Relaxed structures: Fm-3m YP(100) on P63/mmc Ru(10-10)

3 cells of YP(100) on 4 of Ru(10-10), with [001] along [1-210]; the film is strained by +0.4% and −4.8% in the plane and +0.6% along its normal. The learned potential PET-MAD placed the film on the substrate, for up to three pairs of terminations. DFT then relaxed up to 6 Å on each side of the interface, with the rest of the substrate held and the rest of the film rigid, and the same atoms of each slab alone.

The interface (15 P, 40 Ru and 15 Y atoms), relaxed in r2SCAN+rVV10:
70
Lattice="-5.3983 0 0 -2.6992 -8.5338 0 0 0 38.4" pbc="T T F"
Ru -5.397 -5.338 7.464
Ru -2.698 -5.338 7.464
Ru -5.397 -1.071 7.464
Ru -2.698 -1.071 7.464
Ru -6.746 -7.471 8.126
Ru -4.047 -7.471 8.126
Ru -4.047 -3.204 8.126
Ru -1.348 -3.204 8.126
Ru -6.749 -5.335 9.649
Ru -4.05 -5.335 9.649
Ru -4.05 -1.068 9.649
Ru -1.35 -1.068 9.649
Ru -5.399 -7.469 10.419
Ru -2.699 -7.469 10.419
Ru -5.399 -3.202 10.419
Ru -2.699 -3.202 10.419
Ru -5.399 -5.334 12.003
Ru -2.7 -5.334 12.003
Ru -5.399 -1.067 12.003
Ru -2.7 -1.067 12.003
Ru -6.748 -7.468 12.769
Ru -4.049 -7.468 12.771
Ru -4.05 -3.2 12.77
Ru -1.349 -3.201 12.77
Ru -6.748 -5.341 14.353
Ru -4.049 -5.338 14.351
Ru -4.051 -1.062 14.357
Ru -1.351 -1.066 14.355
Ru -2.7 -3.201 15.05
Ru -5.399 -7.45 15.104
Ru -2.699 -7.49 15.103
Ru -5.399 -3.2 15.108
Ru -2.697 -5.327 16.569
Ru -2.702 -1.082 16.578
Ru -5.398 -5.314 16.677
Ru -5.399 -1.089 16.697
Ru -6.748 -7.465 17.442
Ru -4.049 -7.465 17.437
Ru -3.977 -3.208 17.4
Ru -1.422 -3.215 17.399
P -5.399 -6.111 18.975
P -5.398 -0.249 18.994
Y -2.701 -5.85 19.541
P -2.699 -3.173 19.473
Y -2.697 -0.495 19.56
Y -5.398 -3.157 19.762
P -2.699 -6.033 22.33
P -2.699 -0.316 22.339
Y -5.398 -6.029 22.42
Y -2.699 -3.177 22.399
Y -5.397 -0.318 22.423
P -5.398 -3.174 22.458
P -5.398 -6.019 25.227
Y -2.699 -6.019 25.227
Y -5.398 -3.174 25.227
P -2.699 -3.174 25.227
P -5.398 -0.329 25.227
Y -2.699 -0.329 25.227
Y -5.398 -6.017 28.081
P -2.7 -6.016 28.056
P -5.399 -3.171 28.056
Y -2.699 -3.173 28.081
Y -5.399 -0.328 28.081
P -2.7 -0.327 28.056
Y -2.698 -6.017 30.824
Y -5.397 -3.173 30.824
Y -2.698 -0.328 30.824
P -5.397 -6.016 30.952
P -2.697 -3.171 30.952
P -5.397 -0.327 30.952

The strained slab of Fm-3m YP(100) alone (15 P and 15 Y atoms), relaxed in r2SCAN+rVV10:
30
Lattice="-5.3983 0 0 -2.6992 -8.5338 0 0 0 25.6" pbc="T T F"
P -5.393 -6.001 7.075
P -2.694 -3.156 7.075
P -5.393 -0.311 7.075
Y -2.694 -6.002 7.203
Y -5.394 -3.157 7.203
Y -2.694 -0.313 7.203
Y -5.395 -6.003 9.945
Y -2.696 -3.158 9.945
Y -5.395 -0.314 9.945
P -2.696 -6 9.97
P -5.396 -3.156 9.97
P -2.696 -0.311 9.97
P -5.394 -6.003 12.8
Y -2.695 -6.003 12.8
Y -5.394 -3.158 12.8
P -2.695 -3.158 12.8
P -5.394 -0.313 12.8
Y -2.695 -0.313 12.8
P -2.696 -6 15.63
P -5.395 -3.155 15.63
P -2.696 -0.311 15.63
Y -5.394 -6.002 15.654
Y -2.695 -3.157 15.654
Y -5.394 -0.312 15.654
Y -2.694 -6.001 18.397
Y -5.393 -3.157 18.397
Y -2.694 -0.312 18.397
P -5.393 -6 18.525
P -2.693 -3.155 18.525
P -5.393 -0.311 18.525
